Relaxed surfaces of Pt5Ge2 (C2/c)

Miller indices refer to the conventional cell with roughly a = 10.9 Å, b = 5.7 Å, c = 7.5 Å, beta = 95.8°. A slab's termination, or an adsorbate's site, needn't be the most stable one. Unless it was free, the lattice is the bulk crystal's, which may come from another functional.

A (100) slab (8 Ge and 20 Pt atoms), relaxed in r2SCAN:
28
Lattice="5.6149 0 0 0 7.4838 0 0 0 23.1987" pbc="T T F"
Ge 3.312 1.83 7.188
Ge 2.303 5.572 7.188
Pt 1.407 0.361 7.527
Pt 1.422 3.314 7.546
Pt 4.208 4.103 7.527
Pt 4.193 7.056 7.546
Pt 5.154 1.824 8.843
Pt 0.461 5.566 8.843
Pt 1.425 0.412 10.255
Pt 4.19 4.154 10.255
Pt 1.288 3.259 10.352
Pt 4.327 7.001 10.352
Ge 3.379 1.87 10.655
Ge 2.236 5.611 10.655
Ge 0.571 2.472 12.543
Ge 5.043 6.214 12.543
Pt 4.096 1.082 12.847
Pt 1.519 4.824 12.847
Pt 1.383 0.187 12.944
Pt 4.232 3.929 12.944
Pt 2.347 2.517 14.356
Pt 3.268 6.259 14.356
Pt 1.401 0.238 15.672
Pt 4.229 1.027 15.653
Pt 4.214 3.98 15.672
Pt 1.385 4.769 15.653
Ge 0.505 2.511 16.011
Ge 5.11 6.253 16.011

A (100) slab with O added as an adsorbate (16 Ge, 1 O and 40 Pt atoms), relaxed in r2SCAN with the first 28 atoms held:
57
Lattice="5.6149 7.4838 0 -5.6149 7.4838 0 0 0 23.1987" pbc="T T F"
Ge -3.312 5.572 5.938
Ge 2.303 5.572 5.938
Ge -2.303 9.314 5.938
Ge 3.312 9.314 5.938
Pt 1.422 3.314 6.296
Pt -1.407 4.103 6.277
Pt -1.422 7.056 6.296
Pt 4.193 7.056 6.296
Pt -4.208 7.845 6.277
Pt 1.407 7.845 6.277
Pt 1.422 10.798 6.296
Pt -1.407 11.587 6.277
Pt -0.461 1.824 7.593
Pt 0.461 5.566 7.593
Pt -0.461 9.308 7.593
Pt 0.461 13.05 7.593
Pt -1.425 4.154 9.005
Pt -4.19 7.896 9.005
Pt 1.425 7.896 9.005
Pt -1.425 11.637 9.005
Pt 1.288 3.259 9.102
Pt -1.288 7.001 9.102
Pt 4.327 7.001 9.102
Pt 1.288 10.743 9.102
Ge -3.379 5.611 9.405
Ge 2.236 5.611 9.405
Ge -2.236 9.353 9.405
Ge 3.379 9.353 9.405
Ge 0.571 2.498 11.296
Ge -0.551 6.25 11.308
Ge 0.566 9.999 11.298
Ge -0.575 13.73 11.298
Pt 1.531 4.864 11.615
Pt -1.51 8.587 11.608
Pt 4.11 8.592 11.611
Pt 1.525 12.344 11.604
Pt -1.373 3.967 11.713
Pt -4.224 7.694 11.694
Pt 1.397 7.716 11.711
Pt -1.378 11.452 11.707
Pt -2.296 6.296 13.097
Pt 3.237 6.292 13.124
Pt -3.279 10.043 13.081
Pt 2.344 10.029 13.089
Pt -1.375 4.05 14.416
Pt 1.397 4.665 14.433
Pt -4.178 7.736 14.42
Pt 1.426 7.908 14.446
Pt -1.349 8.525 14.38
Pt 4.215 8.522 14.437
Pt -1.414 11.516 14.447
Pt 1.428 12.31 14.406
Ge 0.488 2.486 14.778
Ge 0.494 10.095 14.793
Ge -0.494 13.769 14.758
Ge -1.086 6.299 15.382
O 0.786 6.293 15.519

A (100) slab with O added as an adsorbate (16 Ge, 1 O and 40 Pt atoms), relaxed in r2SCAN with the first 28 atoms held:
57
Lattice="5.6149 7.4838 0 -5.6149 7.4838 0 0 0 23.1987" pbc="T T F"
Ge -3.312 5.572 5.938
Ge 2.303 5.572 5.938
Ge -2.303 9.314 5.938
Ge 3.312 9.314 5.938
Pt 1.422 3.314 6.296
Pt -1.407 4.103 6.277
Pt -1.422 7.056 6.296
Pt 4.193 7.056 6.296
Pt -4.208 7.845 6.277
Pt 1.407 7.845 6.277
Pt 1.422 10.798 6.296
Pt -1.407 11.587 6.277
Pt -0.461 1.824 7.593
Pt 0.461 5.566 7.593
Pt -0.461 9.308 7.593
Pt 0.461 13.05 7.593
Pt -1.425 4.154 9.005
Pt -4.19 7.896 9.005
Pt 1.425 7.896 9.005
Pt -1.425 11.637 9.005
Pt 1.288 3.259 9.102
Pt -1.288 7.001 9.102
Pt 4.327 7.001 9.102
Pt 1.288 10.743 9.102
Ge -3.379 5.611 9.405
Ge 2.236 5.611 9.405
Ge -2.236 9.353 9.405
Ge 3.379 9.353 9.405
Ge 0.57 2.475 11.296
Ge -0.572 6.209 11.296
Ge 0.556 9.94 11.273
Ge -0.582 13.696 11.304
Pt 1.532 4.83 11.607
Pt -1.53 8.561 11.598
Pt 4.085 8.567 11.599
Pt 1.503 12.301 11.578
Pt -1.388 3.93 11.692
Pt -4.242 7.67 11.696
Pt 1.384 7.664 11.694
Pt -1.374 11.41 11.747
Pt -2.361 6.249 13.096
Pt 3.301 6.269 13.135
Pt -3.266 9.992 13.092
Pt 2.312 10.015 13.09
Pt 1.309 12.283 14.322
Pt -1.417 3.979 14.417
Pt 1.379 4.767 14.399
Pt -4.218 7.732 14.445
Pt 1.376 7.716 14.409
Pt -1.425 8.472 14.423
Pt 4.206 8.579 14.369
Pt -1.517 11.476 14.528
Ge 0.426 10.001 14.664
Ge 0.506 2.521 14.764
Ge -0.521 6.244 14.784
Ge -0.546 13.864 14.985
O -1.247 12.768 16.159

A (100) slab (16 Ge and 40 Pt atoms), relaxed in r2SCAN with the first 28 atoms held:
56
Lattice="5.6149 7.4838 0 -5.6149 7.4838 0 0 0 23.1987" pbc="T T F"
Ge -3.312 5.572 5.938
Ge 2.303 5.572 5.938
Ge -2.303 9.314 5.938
Ge 3.312 9.314 5.938
Pt 1.422 3.314 6.296
Pt -1.407 4.103 6.277
Pt -1.422 7.056 6.296
Pt 4.193 7.056 6.296
Pt -4.208 7.845 6.277
Pt 1.407 7.845 6.277
Pt 1.422 10.798 6.296
Pt -1.407 11.587 6.277
Pt -0.461 1.824 7.593
Pt 0.461 5.566 7.593
Pt -0.461 9.308 7.593
Pt 0.461 13.05 7.593
Pt -1.425 4.154 9.005
Pt -4.19 7.896 9.005
Pt 1.425 7.896 9.005
Pt -1.425 11.637 9.005
Pt 1.288 3.259 9.102
Pt -1.288 7.001 9.102
Pt 4.327 7.001 9.102
Pt 1.288 10.743 9.102
Ge -3.379 5.611 9.405
Ge 2.236 5.611 9.405
Ge -2.236 9.353 9.405
Ge 3.379 9.353 9.405
Ge 0.571 2.491 11.298
Ge -0.573 6.233 11.299
Ge 0.571 9.975 11.298
Ge -0.573 13.717 11.299
Pt 1.519 4.844 11.603
Pt -1.52 8.585 11.603
Pt 4.095 8.585 11.602
Pt 1.519 12.328 11.603
Pt -1.385 3.948 11.698
Pt -4.231 7.689 11.699
Pt 1.384 7.69 11.699
Pt -1.385 11.432 11.698
Pt -2.347 6.278 13.113
Pt 3.268 6.278 13.112
Pt -3.272 10.02 13.111
Pt 2.343 10.02 13.111
Pt -1.402 3.998 14.428
Pt 1.385 4.787 14.411
Pt -4.218 7.742 14.43
Pt 1.397 7.742 14.43
Pt -1.39 8.531 14.411
Pt 4.225 8.53 14.411
Pt -1.402 11.483 14.429
Pt 1.385 12.27 14.411
Ge 0.504 2.53 14.769
Ge -0.507 6.272 14.766
Ge 0.504 10.014 14.769
Ge -0.507 13.756 14.767

A (100) slab with OH added as an adsorbate (16 Ge, 1 H, 1 O and 40 Pt atoms), relaxed in r2SCAN with the first 28 atoms held:
58
Lattice="5.6149 7.4838 0 -5.6149 7.4838 0 0 0 23.1987" pbc="T T F"
Ge -3.312 5.572 5.938
Ge 2.303 5.572 5.938
Ge -2.303 9.314 5.938
Ge 3.312 9.314 5.938
Pt 1.422 3.314 6.296
Pt -1.407 4.103 6.277
Pt -1.422 7.056 6.296
Pt 4.193 7.056 6.296
Pt -4.208 7.845 6.277
Pt 1.407 7.845 6.277
Pt 1.422 10.798 6.296
Pt -1.407 11.587 6.277
Pt -0.461 1.824 7.593
Pt 0.461 5.566 7.593
Pt -0.461 9.308 7.593
Pt 0.461 13.05 7.593
Pt -1.425 4.154 9.005
Pt -4.19 7.896 9.005
Pt 1.425 7.896 9.005
Pt -1.425 11.637 9.005
Pt 1.288 3.259 9.102
Pt -1.288 7.001 9.102
Pt 4.327 7.001 9.102
Pt 1.288 10.743 9.102
Ge -3.379 5.611 9.405
Ge 2.236 5.611 9.405
Ge -2.236 9.353 9.405
Ge 3.379 9.353 9.405
Ge 0.586 2.49 11.322
Ge -0.561 6.228 11.291
Ge 0.568 9.97 11.302
Ge -0.565 13.703 11.292
Pt 1.52 4.83 11.588
Pt -1.534 8.589 11.616
Pt 4.096 8.589 11.6
Pt 1.513 12.308 11.595
Pt -1.388 3.932 11.694
Pt -4.228 7.687 11.68
Pt 1.382 7.693 11.692
Pt -1.403 11.413 11.71
Pt -2.322 6.247 13.092
Pt 3.291 6.287 13.091
Pt 2.357 10.009 13.136
Pt -3.279 10.012 13.183
Pt 1.383 4.822 14.336
Pt -4.207 7.687 14.346
Pt -1.352 3.961 14.416
Pt 1.413 7.716 14.412
Pt -1.375 8.51 14.416
Pt 4.293 8.562 14.39
Pt -1.387 11.493 14.44
Pt 1.394 12.278 14.396
Ge -0.517 6.253 14.789
Ge 0.503 10.005 14.76
Ge -0.518 13.768 14.789
Ge 0.589 2.524 15.045
O 1.041 2.422 16.772
H 1.669 3.113 17.011
